Relaxed structures: 6H SiC(0001)B on Pnma BaI2(001)

12 cells of SiC(0001)B on 2 of BaI2(001), with [01-10] along [1-10]; the film is strained by −0.7% and −3.5% in the plane and +0.5% along its normal. The learned potential PET-MAD placed the film on the substrate, for up to three pairs of terminations. DFT then relaxed up to 6 Å on each side of the interface, with the rest of the substrate held and the rest of the film rigid, and the same atoms of each slab alone.

The interface (16 Ba, 108 C, 32 I and 108 Si atoms), relaxed in r2SCAN+rVV10:
264
Lattice="5.2851 8.8954 0 -5.2851 8.8954 0 0 0 57.6" pbc="T T F"
I -1.33 8.767 7.268
I 3.955 8.767 7.268
I 1.316 3.152 8.076
Ba -3.974 6.72 8.126
Ba 1.312 6.72 8.126
I 1.316 12.047 8.076
I -1.331 5.596 9.933
I -1.331 14.492 9.933
Ba -1.334 11.037 10.229
Ba 3.952 11.037 10.229
I -3.967 8.65 10.974
I 1.318 8.65 10.974
I 1.321 4.21 12.668
I 1.321 13.105 12.668
Ba -1.321 6.655 13.184
Ba -1.321 15.551 13.184
I -1.321 10.17 13.716
I 3.964 10.17 13.716
I -3.964 7.62 15.212
I 1.321 7.62 15.212
Ba 1.321 2.24 15.745
Ba 1.321 11.135 15.745
I -1.321 4.686 16.261
I -1.321 13.581 16.261
I -1.321 9.133 18.016
I 3.964 9.133 18.016
Ba -3.964 6.688 18.532
Ba 1.321 6.688 18.532
I 1.321 3.173 19.065
I 1.321 12.068 19.065
I -1.321 5.723 20.56
I -1.321 14.618 20.56
Ba -1.321 11.103 21.093
Ba 3.964 11.103 21.093
I -3.964 8.657 21.609
I 1.321 8.657 21.609
I 1.476 4.062 23.189
I 1.252 13.053 23.358
Ba -1.25 15.531 23.825
Ba -1.426 6.533 23.89
I -1.11 9.857 24.403
I 3.63 10.015 24.386
Ba -4.058 10.613 25.939
I -4.045 7.13 26.249
I -0.645 4.533 26.506
I 1.427 7.756 26.516
I -1.48 12.886 26.7
Ba 1.874 11.771 27.239
Si 4.56 10.056 28.614
Si 1.027 7.134 28.952
Si -1.642 11.683 29.021
C -2.447 10.181 29.848
C 2.738 13.046 29.805
C 0.068 2.574 29.937
C 0.202 5.71 29.9
C 2.651 7.1 29.921
C 2.873 10.101 29.95
C 0.033 11.561 29.898
C 0.03 17.638 29.915
C 0.216 8.511 29.953
C -2.476 12.955 30.046
C -2.505 7.155 30.095
C 0.095 14.544 30.063
Si -0.805 4.157 30.342
Si -3.447 8.664 30.383
Si 1.872 14.519 30.398
Si -0.817 16.059 30.39
Si 1.902 11.601 30.479
Si 1.921 5.553 30.628
Si 1.955 8.661 30.648
Si -0.705 9.98 30.563
Si -3.512 11.534 30.64
Si -0.795 7.103 30.666
Si -0.723 13.104 30.724
Si 4.496 10.125 30.866
C -0.772 4.16 32.384
C -3.435 8.622 32.405
C 1.844 11.556 32.426
C -0.801 16.028 32.416
C 1.874 5.61 32.498
C -0.77 7.109 32.527
C 1.872 8.609 32.514
C -0.776 10.054 32.456
C -3.442 11.549 32.509
C 1.852 14.543 32.456
C 4.489 10.094 32.647
C -0.779 13.034 32.56
Si 2.763 13.052 33.05
Si 0.103 2.708 33.137
Si 0.111 5.608 33.106
Si -2.542 7.13 33.075
Si 2.769 7.112 33.107
Si 0.122 8.589 33.129
Si -2.535 10.065 33.099
Si 0.125 11.545 33.115
Si -2.532 13.028 33.138
Si 0.112 14.554 33.089
Si 0.118 17.477 33.109
Si 2.726 10.099 33.15
C 0.122 2.668 34.999
C 0.122 5.633 34.999
C -2.521 7.115 34.999
C 2.764 7.115 34.999
C 0.122 8.598 34.999
C -2.521 10.081 34.999
C 2.764 10.081 34.999
C 0.122 11.563 34.999
C -2.521 13.046 34.999
C 2.764 13.046 34.999
C 0.122 14.528 34.999
C 0.122 17.493 34.999
Si 1.017 4.15 35.644
Si -1.625 5.633 35.644
Si 1.017 7.115 35.644
Si -1.625 8.598 35.644
Si 3.66 8.598 35.644
Si -4.268 10.081 35.644
Si 1.017 10.081 35.644
Si -1.626 11.563 35.644
Si 3.66 11.563 35.644
Si 1.017 13.046 35.644
Si -1.626 14.528 35.644
Si 1.017 16.011 35.644
C 1.02 4.15 37.523
C -1.623 5.633 37.523
C 1.02 7.115 37.523
C -1.623 8.598 37.523
C 3.663 8.598 37.523
C -4.265 10.081 37.523
C 1.02 10.081 37.523
C -1.623 11.563 37.523
C 3.663 11.563 37.523
C 1.02 13.046 37.523
C -1.623 14.528 37.523
C 1.02 16.011 37.523
Si -0.727 4.15 38.173
Si 1.916 5.633 38.173
Si -0.727 7.115 38.173
Si -3.369 8.598 38.173
Si 1.916 8.598 38.173
Si -0.727 10.081 38.173
Si 4.558 10.081 38.173
Si -3.369 11.563 38.173
Si 1.916 11.563 38.173
Si -0.727 13.046 38.173
Si 1.916 14.528 38.173
Si -0.727 16.011 38.173
C -0.719 4.15 40.058
C 1.924 5.633 40.058
C -0.719 7.115 40.058
C -3.361 8.598 40.058
C 1.924 8.598 40.058
C -0.719 10.081 40.058
C 4.566 10.081 40.058
C -3.361 11.563 40.058
C 1.924 11.563 40.058
C -0.719 13.046 40.058
C 1.924 14.528 40.058
C -0.719 16.011 40.058
Si 1.028 4.151 40.702
Si -1.615 5.633 40.702
Si 1.028 7.116 40.702
Si -1.615 8.598 40.702
Si 3.671 8.598 40.702
Si -4.257 10.081 40.702
Si 1.028 10.081 40.702
Si -1.615 11.564 40.702
Si 3.671 11.564 40.702
Si 1.028 13.046 40.702
Si -1.615 14.529 40.702
Si 1.028 16.011 40.702
C 1.024 4.15 42.581
C -1.619 5.633 42.581
C 1.024 7.115 42.581
C -1.619 8.598 42.581
C 3.666 8.598 42.581
C -4.261 10.081 42.581
C 1.024 10.081 42.581
C -1.619 11.563 42.581
C 3.666 11.563 42.581
C 1.024 13.046 42.581
C -1.619 14.528 42.581
C 1.024 16.011 42.581
Si 0.129 2.668 43.226
Si 0.129 5.633 43.226
Si -2.514 7.116 43.226
Si 2.771 7.116 43.226
Si 0.129 8.598 43.226
Si -2.514 10.081 43.226
Si 2.771 10.081 43.226
Si 0.129 11.564 43.226
Si -2.514 13.046 43.226
Si 2.771 13.046 43.226
Si 0.129 14.529 43.226
Si 0.129 17.494 43.226
C 0.126 2.667 45.105
C 0.126 5.633 45.105
C -2.517 7.115 45.105
C 2.768 7.115 45.105
C 0.126 8.598 45.105
C -2.517 10.08 45.105
C 2.768 10.08 45.105
C 0.126 11.563 45.105
C -2.517 13.045 45.105
C 2.768 13.045 45.105
C 0.126 14.528 45.105
C 0.126 17.493 45.105
Si -0.77 4.151 45.755
Si 1.873 5.633 45.755
Si -0.77 7.116 45.755
Si -3.412 8.598 45.755
Si 1.873 8.598 45.755
Si -0.77 10.081 45.755
Si 4.515 10.081 45.755
Si -3.412 11.563 45.755
Si 1.873 11.563 45.755
Si -0.77 13.046 45.755
Si 1.873 14.528 45.755
Si -0.77 16.011 45.755
C -0.78 4.149 47.644
C -0.776 7.115 47.65
C -0.78 10.079 47.644
C 4.51 10.08 47.65
C -0.776 13.045 47.65
C -0.78 16.009 47.644
C 1.86 5.636 47.65
C -3.425 8.601 47.65
C 1.859 8.592 47.651
C -3.426 11.557 47.651
C 1.86 11.566 47.65
C 1.859 14.522 47.651
Si -2.526 7.114 48.218
Si 2.759 10.079 48.218
Si -2.526 13.044 48.218
Si 0.122 2.659 48.305
Si 0.121 5.639 48.305
Si 2.749 7.114 48.309
Si 0.122 8.589 48.305
Si -2.536 10.079 48.309
Si 0.121 11.569 48.305
Si 2.749 13.044 48.309
Si 0.122 14.519 48.305
Si 0.121 17.5 48.305
C 0.131 2.645 50.19
C 0.13 5.644 50.189
C -2.513 7.11 50.213
C 2.761 7.11 50.184
C 0.131 8.576 50.19
C -2.524 10.075 50.184
C 2.773 10.075 50.213
C 0.129 11.574 50.189
C -2.513 13.041 50.213
C 2.761 13.04 50.184
C 0.131 14.506 50.19
C 0.13 17.504 50.189
Si -1.596 2.703 50.492
Si 0.99 4.146 50.5
Si -1.597 5.587 50.491
Si -1.596 8.633 50.492
Si 3.688 8.552 50.491
Si 0.99 10.076 50.5
Si -1.597 11.517 50.491
Si -1.596 14.564 50.492
Si 0.99 16.006 50.5

The strained slab of 6H SiC(0001)B alone (108 C and 108 Si atoms), relaxed in r2SCAN+rVV10:
216
Lattice="5.2851 8.8954 0 -5.2851 8.8954 0 0 0 34.56" pbc="T T F"
Si -1.671 5.005 6.582
Si 3.614 7.97 6.582
Si -1.671 10.935 6.582
C 0.107 2.04 7.526
C -0.012 5.005 7.471
C -2.499 6.416 7.478
C 2.787 6.559 7.478
C 0.108 7.97 7.526
C 2.787 9.381 7.478
C -2.498 9.525 7.478
C -0.012 10.935 7.471
C -2.498 12.346 7.478
C 2.787 12.489 7.478
C 0.108 13.9 7.526
C -0.012 16.865 7.471
Si 1.837 5.005 7.872
Si -3.448 7.97 7.872
Si 1.837 10.935 7.872
Si -0.742 3.426 8.196
Si -0.742 6.583 8.196
Si 1.743 7.97 8.187
Si -0.741 9.357 8.196
Si 4.544 9.548 8.196
Si -3.542 10.935 8.187
Si -0.741 12.514 8.196
Si 1.743 13.9 8.187
Si -0.741 15.287 8.196
C 1.828 5.005 9.896
C -3.457 7.97 9.896
C 1.828 10.935 9.896
C -0.816 3.526 10.06
C -0.816 6.484 10.06
C 1.837 7.97 10.057
C 4.469 9.449 10.06
C -0.816 9.456 10.06
C -3.449 10.935 10.058
C -0.816 12.415 10.06
C 1.837 13.901 10.057
C -0.816 15.386 10.06
Si 0.097 5.005 10.641
Si -2.567 6.501 10.64
Si 2.718 6.474 10.64
Si -2.567 9.439 10.64
Si 2.718 9.466 10.64
Si 0.097 10.935 10.641
Si -2.567 12.431 10.64
Si 2.718 12.405 10.64
Si 0.097 16.866 10.641
Si 0.085 2.04 10.676
Si 0.085 7.97 10.676
Si 0.085 13.9 10.676
C 0.092 2.04 12.535
C 0.092 5.005 12.535
C -2.55 6.488 12.535
C 2.735 6.488 12.535
C 0.092 7.971 12.535
C -2.55 9.453 12.535
C 2.735 9.453 12.535
C 0.092 10.936 12.535
C -2.55 12.418 12.535
C 2.735 12.418 12.535
C 0.092 13.901 12.535
C 0.092 16.866 12.535
Si 0.988 3.523 13.18
Si -1.655 5.005 13.18
Si 0.988 6.488 13.18
Si -1.655 7.971 13.18
Si 3.63 7.971 13.18
Si -4.298 9.453 13.18
Si 0.988 9.453 13.18
Si -1.655 10.936 13.18
Si 3.63 10.936 13.18
Si 0.988 12.418 13.18
Si -1.655 13.901 13.18
Si 0.988 15.383 13.18
C 0.991 3.523 15.059
C -1.652 5.005 15.059
C 0.99 6.488 15.059
C -1.652 7.97 15.059
C 3.633 7.97 15.059
C -4.295 9.453 15.059
C 0.99 9.453 15.059
C -1.652 10.936 15.059
C 3.633 10.936 15.059
C 0.99 12.418 15.059
C -1.652 13.901 15.059
C 0.991 15.383 15.059
Si -0.756 3.523 15.709
Si 1.886 5.005 15.709
Si -0.756 6.488 15.709
Si -3.399 7.97 15.709
Si 1.886 7.971 15.709
Si -0.756 9.453 15.709
Si 4.529 9.453 15.709
Si -3.399 10.936 15.709
Si 1.886 10.936 15.709
Si -0.756 12.418 15.709
Si 1.886 13.901 15.709
Si -0.756 15.383 15.709
C -0.748 3.523 17.594
C 1.894 5.005 17.594
C -0.748 6.488 17.594
C -3.391 7.971 17.594
C 1.894 7.971 17.594
C -0.748 9.453 17.594
C 4.537 9.453 17.594
C -3.391 10.936 17.594
C 1.894 10.936 17.594
C -0.748 12.418 17.594
C 1.894 13.901 17.594
C -0.748 15.383 17.594
Si 0.999 3.523 18.238
Si -1.644 5.006 18.238
Si 0.999 6.489 18.238
Si -1.644 7.971 18.238
Si 3.641 7.971 18.238
Si -4.287 9.454 18.238
Si 0.999 9.454 18.238
Si -1.644 10.936 18.238
Si 3.641 10.936 18.238
Si 0.999 12.419 18.238
Si -1.644 13.901 18.238
Si 0.999 15.384 18.238
C 0.994 3.523 20.117
C -1.648 5.005 20.117
C 0.994 6.488 20.117
C -1.648 7.971 20.117
C 3.637 7.97 20.117
C -4.291 9.453 20.117
C 0.994 9.453 20.117
C -1.648 10.936 20.117
C 3.637 10.936 20.117
C 0.994 12.418 20.117
C -1.648 13.901 20.117
C 0.994 15.383 20.117
Si 0.099 2.041 20.762
Si 0.099 5.006 20.762
Si -2.543 6.488 20.762
Si 2.742 6.488 20.762
Si 0.099 7.971 20.762
Si -2.543 9.454 20.762
Si 2.742 9.454 20.762
Si 0.099 10.936 20.762
Si -2.543 12.419 20.762
Si 2.742 12.419 20.762
Si 0.099 13.901 20.762
Si 0.099 16.866 20.762
C 0.096 2.04 22.641
C 0.096 5.005 22.641
C -2.546 6.488 22.641
C 2.739 6.488 22.641
C 0.096 7.97 22.641
C -2.546 9.453 22.641
C 2.739 9.453 22.641
C 0.096 10.935 22.641
C -2.546 12.418 22.641
C 2.739 12.418 22.641
C 0.096 13.9 22.641
C 0.096 16.866 22.641
Si -0.799 3.523 23.291
Si 1.843 5.006 23.291
Si -0.799 6.488 23.291
Si -3.442 7.971 23.291
Si 1.843 7.971 23.291
Si -0.799 9.453 23.291
Si 4.486 9.453 23.291
Si -3.442 10.936 23.291
Si 1.843 10.936 23.291
Si -0.799 12.418 23.291
Si 1.843 13.901 23.291
Si -0.799 15.384 23.291
C -0.809 3.521 25.18
C 1.831 5.008 25.186
C -0.805 6.487 25.186
C -3.455 7.974 25.186
C 1.83 7.965 25.186
C -0.809 9.452 25.18
C 4.48 9.452 25.186
C -3.455 10.93 25.186
C 1.831 10.939 25.186
C -0.805 12.417 25.186
C 1.83 13.895 25.186
C -0.809 15.382 25.18
Si 0.092 2.031 25.841
Si 0.092 5.012 25.84
Si -2.556 6.486 25.754
Si 2.719 6.486 25.845
Si 0.092 7.962 25.841
Si -2.566 9.451 25.845
Si 2.73 9.451 25.754
Si 0.092 10.942 25.84
Si -2.556 12.416 25.754
Si 2.719 12.416 25.845
Si 0.092 13.892 25.841
Si 0.092 16.872 25.84
C 0.102 2.018 27.726
C 0.1 5.016 27.724
C -2.542 6.483 27.748
C 2.732 6.482 27.72
C 0.102 7.948 27.726
C -2.553 9.447 27.72
C 2.743 9.448 27.748
C 0.1 10.946 27.724
C -2.542 12.413 27.748
C 2.732 12.413 27.72
C 0.102 13.879 27.726
C 0.1 16.877 27.724
Si 0.96 3.518 28.036
Si -1.627 4.959 28.027
Si 3.659 7.924 28.027
Si -1.626 8.006 28.028
Si 0.96 9.448 28.036
Si -1.627 10.89 28.027
Si 3.659 10.971 28.028
Si -1.626 13.936 28.028
Si 0.96 15.378 28.036
